Relaxed surfaces of AgAl3As2Se2 (C2)

Miller indices refer to the conventional cell with roughly a = 12.9 Å, b = 5.8 Å, c = 5.8 Å, beta = 116.6°. A slab's termination, or an adsorbate's site, needn't be the most stable one. Unless it was free, the lattice is the bulk crystal's, which may come from another functional.

A (20-1) slab (4 Ag, 12 Al, 8 As and 8 Se atoms), relaxed in r2SCAN with the first 14 atoms held:
32
Lattice="5.7323 0 0 0 12.8222 0 0 0 24.6815" pbc="T T F"
As 4.26 3.214 10.348
As 1.394 9.625 10.348
Al 2.876 5.099 10.981
Al 0.01 11.511 10.981
Se 1.54 0.546 11.653
Se 4.407 6.958 11.653
Ag 5.681 2.571 12.341
Ag 2.815 8.982 12.341
Se 1.54 4.595 13.028
Se 4.407 11.006 13.028
Al 2.876 0.042 13.701
Al 0.01 6.453 13.701
As 4.26 1.928 14.333
As 1.394 8.339 14.333
Se 1.76 2.224 7.822
Ag 0.228 0.312 7.929
Se 4.375 8.189 7.918
As 1.655 5.853 9.023
Al 3.287 9.88 9.006
Al 0.45 3.818 9.097
As 4.191 12.089 9.197
Al 2.934 1.28 9.728
Al 0.114 7.611 9.71
Al 2.98 3.942 14.972
Al 0.068 10.272 14.954
As 1.325 12.286 15.484
Al 3.316 7.735 15.584
Al 0.42 1.673 15.675
As 4.521 5.699 15.658
Se 1.509 3.364 16.763
Ag 3.094 11.24 16.752
Se 4.626 9.329 16.859

A (20-1) slab (4 Ag, 12 Al, 8 As and 8 Se atoms), relaxed in r2SCAN with the first 21 atoms held:
32
Lattice="5.7323 0 0 0 12.8222 0 0 0 24.6815" pbc="T T F"
Se 1.76 2.224 6.572
Ag 0.228 0.312 6.679
Se 4.375 8.189 6.668
Al 0.45 3.818 7.847
As 1.655 5.853 7.773
Al 3.287 9.88 7.756
As 4.191 12.089 7.947
Al 2.934 1.28 8.478
Al 0.114 7.611 8.46
As 4.26 3.214 9.098
As 1.394 9.625 9.098
Al 2.876 5.099 9.731
Al 0.01 11.511 9.731
Se 1.54 0.546 10.403
Se 4.407 6.958 10.403
Ag 5.681 2.571 11.091
Ag 2.815 8.982 11.091
Se 1.54 4.595 11.778
Se 4.407 11.006 11.778
Al 2.876 0.042 12.451
Al 0.01 6.453 12.451
As 4.09 2.036 13.033
As 1.348 8.402 13.074
Al 0.043 10.331 13.724
Al 2.896 4.038 13.769
As 1.27 12.366 14.213
Al 0.308 1.753 14.306
Al 3.282 7.808 14.311
As 4.483 5.765 14.417
Se 1.386 3.404 15.49
Ag 3.041 11.331 15.495
Se 4.567 9.408 15.609

A (20-1) slab with H added as an adsorbate (4 Ag, 12 Al, 8 As, 1 H and 8 Se atoms, net moment 1 μB), relaxed in r2SCAN with the first 21 atoms held:
33
Lattice="5.7323 0 0 0 12.8222 0 0 0 24.6815" pbc="T T F"
Se 1.76 2.224 6.572
Ag 0.228 0.312 6.679
Se 4.375 8.189 6.668
Al 0.45 3.818 7.847
As 1.655 5.853 7.773
Al 3.287 9.88 7.756
As 4.191 12.089 7.947
Al 2.934 1.28 8.478
Al 0.114 7.611 8.46
As 4.26 3.214 9.098
As 1.394 9.625 9.098
Al 2.876 5.099 9.731
Al 0.01 11.511 9.731
Se 1.54 0.546 10.403
Se 4.407 6.958 10.403
Ag 5.681 2.571 11.091
Ag 2.815 8.982 11.091
Se 1.54 4.595 11.778
Se 4.407 11.006 11.778
Al 2.876 0.042 12.451
Al 0.01 6.453 12.451
As 4.153 2.013 13.061
As 1.321 8.381 13.059
Al 2.863 3.985 13.795
Al 0.072 10.317 13.762
Al 3.286 7.912 14.318
As 1.447 12.256 14.266
As 4.425 5.797 14.395
Al 0.139 1.445 14.768
Se 1.37 3.317 15.51
Se 4.277 9.749 15.48
Ag 3.668 12.61 15.453
H 4.991 0.808 16.113

A (20-1) slab with H added as an adsorbate (4 Ag, 12 Al, 8 As, 1 H and 8 Se atoms, net moment 1 μB), relaxed in r2SCAN with the first 21 atoms held:
33
Lattice="5.7323 0 0 0 12.8222 0 0 0 24.6815" pbc="T T F"
Se 1.76 2.224 6.572
Ag 0.228 0.312 6.679
Se 4.375 8.189 6.668
Al 0.45 3.818 7.847
As 1.655 5.853 7.773
Al 3.287 9.88 7.756
As 4.191 12.089 7.947
Al 2.934 1.28 8.478
Al 0.114 7.611 8.46
As 4.26 3.214 9.098
As 1.394 9.625 9.098
Al 2.876 5.099 9.731
Al 0.01 11.511 9.731
Se 1.54 0.546 10.403
Se 4.407 6.958 10.403
Ag 5.681 2.571 11.091
Ag 2.815 8.982 11.091
Se 1.54 4.595 11.778
Se 4.407 11.006 11.778
Al 2.876 0.042 12.451
Al 0.01 6.453 12.451
As 4.082 2.013 13.039
As 1.452 8.321 13.112
Al 0.027 10.197 13.729
Al 2.778 3.898 13.795
As 4.164 5.844 14.196
As 1.264 12.291 14.185
Al 0.261 1.644 14.348
Al 2.892 7.798 15.088
Se 1.155 3.477 15.459
Ag 3.037 11.304 15.514
Se 4.626 9.441 15.707
H 2.139 7.43 16.428

A (20-1) slab with H added as an adsorbate (4 Ag, 12 Al, 8 As, 1 H and 8 Se atoms, net moment 0.9 μB), relaxed in r2SCAN with the first 21 atoms held:
33
Lattice="5.7323 0 0 0 12.8222 0 0 0 24.6815" pbc="T T F"
Se 1.76 2.224 6.572
Ag 0.228 0.312 6.679
Se 4.375 8.189 6.668
Al 0.45 3.818 7.847
As 1.655 5.853 7.773
Al 3.287 9.88 7.756
As 4.191 12.089 7.947
Al 2.934 1.28 8.478
Al 0.114 7.611 8.46
As 4.26 3.214 9.098
As 1.394 9.625 9.098
Al 2.876 5.099 9.731
Al 0.01 11.511 9.731
Se 1.54 0.546 10.403
Se 4.407 6.958 10.403
Ag 5.681 2.571 11.091
Ag 2.815 8.982 11.091
Se 1.54 4.595 11.778
Se 4.407 11.006 11.778
Al 2.876 0.042 12.451
Al 0.01 6.453 12.451
As 4.097 2.012 13.05
H 4.55 8.588 13.09
As 1.482 8.295 13.151
Al 2.872 3.982 13.768
Al 5.661 10.056 13.761
As 1.232 12.206 14.129
Al 0.32 1.602 14.304
Al 3.6 7.987 14.316
As 4.458 5.718 14.387
Se 1.261 3.41 15.429
Ag 3.042 11.261 15.443
Se 4.672 9.472 15.915

A (20-1) slab with H added as an adsorbate (4 Ag, 12 Al, 8 As, 1 H and 8 Se atoms, net moment 0.3 μB), relaxed in r2SCAN with the first 21 atoms held:
33
Lattice="5.7323 0 0 0 12.8222 0 0 0 24.6815" pbc="T T F"
Se 1.76 2.224 6.572
Ag 0.228 0.312 6.679
Se 4.375 8.189 6.668
Al 0.45 3.818 7.847
As 1.655 5.853 7.773
Al 3.287 9.88 7.756
As 4.191 12.089 7.947
Al 2.934 1.28 8.478
Al 0.114 7.611 8.46
As 4.26 3.214 9.098
As 1.394 9.625 9.098
Al 2.876 5.099 9.731
Al 0.01 11.511 9.731
Se 1.54 0.546 10.403
Se 4.407 6.958 10.403
Ag 5.681 2.571 11.091
Ag 2.815 8.982 11.091
Se 1.54 4.595 11.778
Se 4.407 11.006 11.778
Al 2.876 0.042 12.451
Al 0.01 6.453 12.451
As 4.101 1.999 13.049
As 1.312 8.39 13.094
Al 2.726 3.813 13.811
Al 5.715 10.276 13.762
Al 3.46 8.137 14.144
Al 0.388 1.698 14.248
As 4.16 5.783 14.19
As 1.283 12.286 14.206
H 5.058 5.633 15.381
Se 1.254 3.399 15.584
Ag 3.004 11.274 15.575
Se 4.638 9.449 15.804

A (20-1) slab (4 Ag, 12 Al, 8 As and 8 Se atoms), relaxed in r2SCAN with the first 21 atoms held:
32
Lattice="5.7323 0 0 0 12.8222 0 0 0 24.6815" pbc="T T F"
Se 1.76 2.224 6.572
Ag 0.228 0.312 6.679
Se 4.375 8.189 6.668
Al 0.45 3.818 7.847
As 1.655 5.853 7.773
Al 3.287 9.88 7.756
As 4.191 12.089 7.947
Al 2.934 1.28 8.478
Al 0.114 7.611 8.46
As 4.26 3.214 9.098
As 1.394 9.625 9.098
Al 2.876 5.099 9.731
Al 0.01 11.511 9.731
Se 1.54 0.546 10.403
Se 4.407 6.958 10.403
Ag 5.681 2.571 11.091
Ag 2.815 8.982 11.091
Se 1.54 4.595 11.778
Se 4.407 11.006 11.778
Al 2.876 0.042 12.451
Al 0.01 6.453 12.451
As 4.107 2.033 13.107
As 1.316 8.403 13.055
Al 0.081 10.349 13.733
Al 2.903 4.104 13.812
Al 0.435 1.664 14.247
Al 3.29 7.97 14.281
As 4.464 5.876 14.435
As 1.446 12.293 14.36
Ag 4.015 12.583 14.973
Se 1.363 3.396 15.463
Se 4.302 9.796 15.472
